Relaxed surfaces of Ca8Al8O19 (Cm)

Miller indices refer to the conventional cell with roughly a = 7.5 Å, b = 14.5 Å, c = 7.5 Å, beta = 92.0°. A slab's termination, or an adsorbate's site, needn't be the most stable one. Unless it was free, the lattice is the bulk crystal's, which may come from another functional.

A (001) slab (16 Al, 16 Ca and 38 O atoms), relaxed in r2SCAN with the first 28 atoms held:
70
Lattice="7.531 0 0 3.7655 7.2006 0 0 0 29.9342" pbc="T T F"
O 5.559 1.558 12.817
O 9.325 5.643 12.817
Al 2.031 0 12.888
O 3.465 3.432 13.002
Al 5.352 3.607 12.994
Al 9.117 3.594 12.994
O 7.231 3.769 13.002
O 1.289 1.564 13.133
O 5.054 5.637 13.133
Al 5.261 0 13.587
O 3.495 0 13.902
Ca 7.28 2.077 14.783
Ca 3.514 5.124 14.783
O 5.303 3.479 14.851
O 9.069 3.722 14.851
Ca 3.349 2.047 14.967
Ca 7.115 5.154 14.967
Al 5.69 0 16.485
O 1.641 1.574 16.458
O 5.406 5.626 16.458
O 7.111 3.453 16.734
Al 5.233 3.609 16.718
Al 8.999 3.592 16.718
O 3.345 3.748 16.734
O 4.973 1.57 16.85
O 8.739 5.631 16.85
Al 1.348 0 17.156
O 7.15 0 17.566
Ca 3.961 1.332 7.783
O 4.319 3.155 8.693
O 2.024 1.623 8.942
Al 9.898 6.712 8.947
O 5.905 5.701 9.054
O 9.609 5.011 9.207
O 7.327 3.345 9.278
Al 9.078 3.325 9.349
Al 5.687 3.975 9.303
O 4.727 0.301 9.6
Al 1.637 0.037 9.661
O 11.22 7.166 10.07
Ca 7.69 5.477 10.784
Ca 3.803 1.957 10.965
O 9.256 3.36 11.13
O 5.369 3.73 11.097
O 2.505 0.055 11.212
Ca 7.231 2.02 11.307
Ca 3.506 5.154 11.321
Ca 3.383 2.073 18.478
Ca 7.183 5.151 18.52
Ca 6.942 2.039 18.648
O 8.959 3.446 18.586
O 5.163 3.735 18.579
O 2.313 0.003 18.678
Ca 3.163 5.184 18.761
O 9.006 5.791 20.236
O 5.333 1.638 20.301
Al 1.727 0.003 20.376
O 3.212 3.428 20.435
O 7.008 3.752 20.369
O 0.879 1.515 20.514
Al 8.883 3.346 20.479
Al 5.105 3.603 20.461
O 4.763 5.63 20.64
Al 4.788 0.117 20.866
O 3.155 0.031 21.413
Ca 6.958 2.094 22.171
Ca 6.972 5.11 22.182
O 8.715 3.669 22.313
Ca 3.235 4.625 22.307
O 5.284 3.619 22.354

A (010) slab (16 Al, 16 Ca and 38 O atoms), relaxed in r2SCAN:
70
Lattice="7.461 0 0 -0.2434 7.5271 0 0 0 29.408" pbc="T T F"
O 5.295 0.271 7.319
O 5.309 3.649 7.339
Ca 4.313 5.694 7.303
Al 5.675 1.952 7.64
O 2.325 3.843 7.648
O 0.014 1.878 7.682
Al 1.58 2.384 8.021
Ca 6.974 4.164 9.106
Ca 6.839 7.425 9.059
Ca 3.761 3.627 9.352
O 5.355 2.119 9.453
O 5.204 5.514 9.507
O 2.004 1.777 9.58
O 0.793 5.896 9.774
O 6.178 0.143 11.123
Al 5.831 1.858 11.11
Al 1.517 2.455 11.141
O 7.277 2.904 11.062
O 2.418 3.976 11.137
Al 1.948 5.742 11.079
Al 4.776 6.259 11.084
O 5.043 2.235 12.609
O 1.709 1.692 12.682
O 5.263 5.528 12.652
O 1.292 5.977 12.722
Ca 7.337 0.016 13.142
Ca 7.012 4.025 13.126
Ca 3.399 0.222 13.175
Ca 3.48 3.884 13.169
O 5.367 0.139 14.546
O 1.505 3.891 14.52
O 7.144 2.027 14.57
O 3.312 5.794 14.626
Al 1.564 2.013 14.703
Al 5.289 2.025 14.703
Al 1.442 5.776 14.705
Al 5.168 5.788 14.705
O 3.434 2.031 14.782
O 7.022 5.79 14.838
O 1.627 0.127 14.888
O 5.245 3.903 14.862
Ca 3.601 0.12 16.239
Ca 3.277 3.986 16.233
Ca 7.134 0.262 16.282
Ca 7.215 3.78 16.266
O 1.413 2.214 16.686
O 1.588 5.455 16.726
O 5.385 1.765 16.756
O 4.921 5.999 16.799
O 2.54 0.213 18.271
Al 2.07 1.979 18.329
Al 4.898 2.495 18.324
O 6.057 3.907 18.285
Al 5.709 5.622 18.298
Al 1.395 6.218 18.267
O 7.156 6.668 18.346
O 0.915 2.133 19.634
O 1.882 5.541 19.828
O 5.325 1.75 19.901
O 5.233 5.882 19.955
Ca 3.639 7.391 20.056
Ca 7.096 0.401 20.302
Ca 6.961 3.662 20.349
Al 1.459 6.148 21.387
O -0.108 5.641 21.726
O 2.447 0.079 21.76
Al 5.554 5.715 21.768
Ca 4.435 1.93 22.105
O 5.174 4.034 22.089
O 5.188 7.413 22.069

A (001) slab (16 Al, 16 Ca and 38 O atoms), relaxed in r2SCAN with the first 32 atoms held:
70
Lattice="7.531 0 0 3.7655 7.2006 0 0 0 28.4429" pbc="T T F"
O 5.559 1.558 11.326
O 9.325 5.643 11.326
Al 2.031 0 11.397
O 3.465 3.432 11.511
Al 5.352 3.607 11.502
Al 9.117 3.594 11.502
O 7.231 3.769 11.511
O 1.289 1.564 11.642
O 5.054 5.637 11.642
Al 5.261 0 12.096
O 3.495 0 12.41
Ca 7.28 2.077 13.291
Ca 3.514 5.124 13.291
O 5.303 3.479 13.36
O 9.069 3.722 13.36
Ca 3.349 2.047 13.476
Ca 7.115 5.154 13.476
Al 5.69 0 14.993
O 1.641 1.574 14.967
O 5.406 5.626 14.967
O 7.111 3.453 15.243
Al 5.233 3.609 15.227
Al 8.999 3.592 15.227
O 3.345 3.748 15.243
O 4.973 1.57 15.359
O 8.739 5.631 15.359
Al 1.348 0 15.664
O 7.15 0 16.075
Ca 3.406 2.044 17.021
Ca 7.172 5.156 17.021
O 8.947 3.472 17.093
O 5.182 3.729 17.093
O 1.841 1.656 7.705
O 7.316 3.504 7.73
O 3.55 3.696 7.73
O 5.606 5.545 7.705
Al 9.2 3.484 7.833
Al 5.434 3.717 7.833
Al 5.918 0 7.872
O 5.342 1.596 7.926
O 9.107 5.604 7.926
Al 1.61 0 8.195
O 7.434 0 8.727
Ca 3.619 2.029 9.423
Ca 7.385 5.171 9.423
O 2.608 0 9.726
Ca 7.224 2.081 9.664
O 9.159 3.507 9.671
O 5.393 3.693 9.671
Ca 3.459 5.12 9.664
Ca 6.937 2.036 17.09
Ca 3.171 5.164 17.09
O 2.315 0 17.193
O 5.274 1.591 18.823
O 9.039 5.609 18.823
Al 1.777 0 18.862
Al 8.878 3.55 18.948
Al 5.113 3.65 18.948
O 3.235 3.451 18.985
O 7 3.75 18.985
O 1.074 1.577 19.145
O 4.84 5.624 19.145
Al 5.01 0 19.555
O 3.23 0 19.911
Ca 6.946 2.034 20.643
Ca 3.18 5.167 20.643
Ca 3.194 2.117 20.811
Ca 6.959 5.084 20.811
O 5.121 3.548 20.882
O 8.886 3.653 20.882

A (021) slab (16 Al, 16 Ca and 38 O atoms), relaxed in r2SCAN with the first 28 atoms held:
70
Lattice="7.531 0 0 -3.5244 10.3662 0 0 0 25.3277" pbc="T T F"
Ca 7.28 0.633 11.165
Ca 3.349 0.521 11.314
Al 2.031 3.439 11.343
O -0.179 8.435 11.318
Al 1.709 8.543 11.407
Al -2.057 8.554 11.419
Ca 3.647 6.177 11.54
O 3.586 8.64 11.53
Ca -0.322 6.041 11.657
Al 5.261 2.936 11.828
O 3.495 2.71 12.047
O 5.559 4.572 12.414
O 1.289 4.348 12.638
O 1.657 7.117 12.617
O -1.884 10.143 12.69
O -2.108 7.296 12.801
O 1.449 9.865 12.965
Al 5.69 0.852 13.841
Ca -0.118 8.339 13.779
O 3.465 5.741 13.891
Ca 3.444 8.217 13.911
Al 1.586 5.859 14.001
Al 5.352 5.868 14.011
O -0.3 5.974 14.133
Ca -0.251 3.518 14.152
Al 1.348 0.369 14.307
Ca 3.349 3.365 14.259
O 7.15 0.074 14.592
Ca 0.029 3.98 7.453
O 1.892 5.233 7.557
O 1.45 2.346 7.671
O 5.356 4.65 7.912
Ca 3.354 3.558 8.009
O 3.757 0.971 8.586
O 7.057 0.605 8.667
Al -1.639 6.081 8.725
Al 1.278 1.179 8.903
Ca 3.729 8.614 9.009
Ca -0.042 8.914 8.954
Al 1.616 5.782 9.149
Al 5.395 0.998 9.159
O -0.102 5.489 9.456
O 1.939 7.39 9.795
O -1.954 9.863 9.855
O -2.309 7.064 10.085
O 2.575 4.65 10.178
O 1.707 9.939 10.231
O 5.691 2.28 10.313
O 1.371 2.046 10.518
O 1.602 2.026 14.84
O 4.887 1.675 15.185
O 5.352 4.433 15.162
O 1.762 7.327 15.427
O -1.312 9.648 15.437
O -2.325 6.956 15.483
O 1.544 4.536 15.603
Al 5.281 3.065 16.243
Ca -0.384 5.643 16.398
Ca 3.453 5.783 16.43
Al 1.293 2.87 16.476
Al -1.882 8.297 16.519
O -0.531 3.116 16.623
Ca 3.369 0.836 16.905
O 3.701 3.298 16.927
Al 1.306 8.224 16.911
Ca 7.154 0.236 17.205
O -0.351 7.727 17.226
O 1.536 9.858 17.281
O 4.189 8.522 17.37
O 1.433 1.559 17.576

A (110) slab (16 Al, 16 Ca and 38 O atoms), relaxed in r2SCAN with the first 26 atoms held:
70
Lattice="7.461 0 0 -0.1217 8.1249 0 0 0 27.6406" pbc="T T F"
O 5.216 7.376 11.608
Ca 3.386 3.391 11.79
Ca 6.928 3.473 11.941
O 1.166 7.577 12.016
O 1.419 2.188 12.478
Al 1.945 6.07 12.496
O 5.152 1.908 12.625
Al 4.827 6.311 12.959
O 5.216 4.594 13.062
Ca 7.114 0.614 13.212
Ca 3.197 0.738 13.357
O 1.166 4.815 13.46
Al 1.349 2.906 14.23
Al 5.076 2.905 14.233
O 3.208 3.025 14.181
O 6.942 2.803 14.296
O 5.861 7.004 14.283
O 1.499 0.971 14.911
Ca 6.992 5.134 15.096
O 4.81 1.193 15.313
Ca 3.075 5.182 15.28
O 5.031 3.913 15.824
Al 5.395 7.798 15.803
O 1.297 3.633 15.97
Al 1.108 8.05 16.286
O 1.377 6.324 16.36
O 7.018 7.572 7.432
O 3.322 7.757 7.44
O 5.667 3.112 7.725
Al 1.469 7.254 7.795
Al 5.16 7.353 7.813
O 1.715 5.621 8.277
Ca 7.19 1.666 8.421
Ca 3.713 1.965 8.453
O 5.055 5.878 8.772
Al 5.663 4.236 9.038
O 5.297 0.437 9.146
O 1.47 0.111 9.272
O 1.714 2.788 9.527
Al 1.385 4.516 9.555
O 7.144 4.682 9.969
Ca 3.362 7.027 9.972
O 4.956 3.08 10.224
Ca 6.94 7.018 10.161
Al 1.497 1.218 10.822
O 7.081 1.305 10.814
O 3.335 1.06 10.918
Al 5.203 1.224 10.905
O 2.282 5.225 10.939
Ca 3.236 2.411 16.57
O 6.975 0.113 16.718
Ca 6.782 2.434 16.7
O 4.625 6.52 16.696
Al 1.221 4.746 17.545
Al 4.988 4.826 17.498
O 6.826 4.768 17.469
O 3.131 4.591 17.571
O 2.134 0.642 17.661
O 5.127 2.671 18.403
Ca 3.131 6.894 18.425
O 1.163 3.11 18.583
Ca 6.647 7.211 19.018
Al 1.562 1.511 19.142
O 1.245 5.651 19.214
O 4.987 5.276 19.311
Al 4.338 1.563 19.496
O 4.635 8.076 19.487
Ca 6.774 3.912 19.62
Ca 2.991 4.271 19.781
O 0.255 0.85 19.964
